Relaxed crystal structures

Al2S3 (Cc), no spin, relaxed in r2SCAN+rVV10:
{"group": "Cc", "cell": {"a": 11.164, "b": 6.416, "c": 7.004, "beta": 121.58}, "sites": [["Al", "4a", 0.125, 0.0965, 0.375], ["Al", "4a", 0.4675, 0.0685, 0.3885], ["S", "4a", -0.0014, 0.0864, -0.0081], ["S", "4a", 0.3307, 0.0822, 0.0038], ["S", "4a", 0.6675, 0.0883, 0.0087]]}

NaInS2 (R-3m), no spin, relaxed in r2SCAN+rVV10:
{"group": "R-3m", "cell": {"a": 3.805, "c": 19.703}, "sites": [["Na", "3a", 0, 0, 0], ["In", "3b", 0, 0, 0.5], ["S", "6c", 0, 0, 0.2409]]}
